Relaxed surfaces of La2Sn2O7 (Fd-3m)

Miller indices refer to the conventional cell with roughly a = 10.7 Å. A slab's termination, or an adsorbate's site, needn't be the most stable one. Unless it was free, the lattice is the bulk crystal's, which may come from another functional.

A (100) slab (12 La, 42 O and 12 Sn atoms), relaxed in r2SCAN+rVV10 with the first 28 atoms held:
66
Lattice="7.5658 0 0 0 7.5658 0 0 0 31.6895" pbc="T T F"
O 1.891 0 12.313
Sn 0 0 13.17
Sn 3.783 0 13.17
La 0 3.783 13.17
La 3.783 3.783 13.17
O 5.674 0 14.026
O 0.34 1.551 14.507
O 3.443 1.551 14.507
O 5.674 3.783 14.507
O 0.34 6.015 14.507
O 3.443 6.015 14.507
O 1.891 3.783 14.988
Sn 1.891 1.891 15.845
La 5.674 1.891 15.845
Sn 1.891 5.674 15.845
La 5.674 5.674 15.845
O 1.891 0 16.701
O 5.674 0 17.182
O 0.34 2.232 17.182
O 3.443 2.232 17.182
O 0.34 5.334 17.182
O 3.443 5.334 17.182
O 5.674 3.783 17.663
La 0 0 18.52
La 3.783 0 18.52
Sn 0 3.783 18.52
Sn 3.783 3.783 18.52
O 1.891 3.783 19.376
La 4.19 0 8.123
O 6.811 1.914 8.709
Sn 7.174 3.783 8.714
O 6.811 5.651 8.709
O 2.176 0 8.982
O 1.511 3.783 9.016
O 4.05 2.026 9.231
O 4.05 5.539 9.231
O 5.607 0 9.931
La 1.977 1.848 10.357
La 1.977 5.718 10.357
Sn 5.615 1.833 10.524
Sn 5.615 5.733 10.524
O 6.195 3.783 10.735
O 7.192 1.579 11.831
O 7.192 5.987 11.831
O 4.164 1.661 11.944
O 1.915 3.783 11.854
O 4.164 5.905 11.944
O 4.164 2.122 19.745
O 4.164 5.444 19.745
O 1.915 0 19.836
O 7.192 2.204 19.858
O 7.192 5.362 19.858
O 6.195 0 20.955
Sn 5.615 1.95 21.166
Sn 5.615 5.616 21.166
La 1.977 1.935 21.332
La 1.977 5.631 21.332
O 5.607 3.783 21.758
O 4.05 1.757 22.458
O 4.05 5.809 22.458
O 1.511 0 22.673
O 2.176 3.783 22.707
Sn 7.174 0 22.976
O 6.811 1.868 22.98
O 6.811 5.697 22.98
La 4.19 3.783 23.567
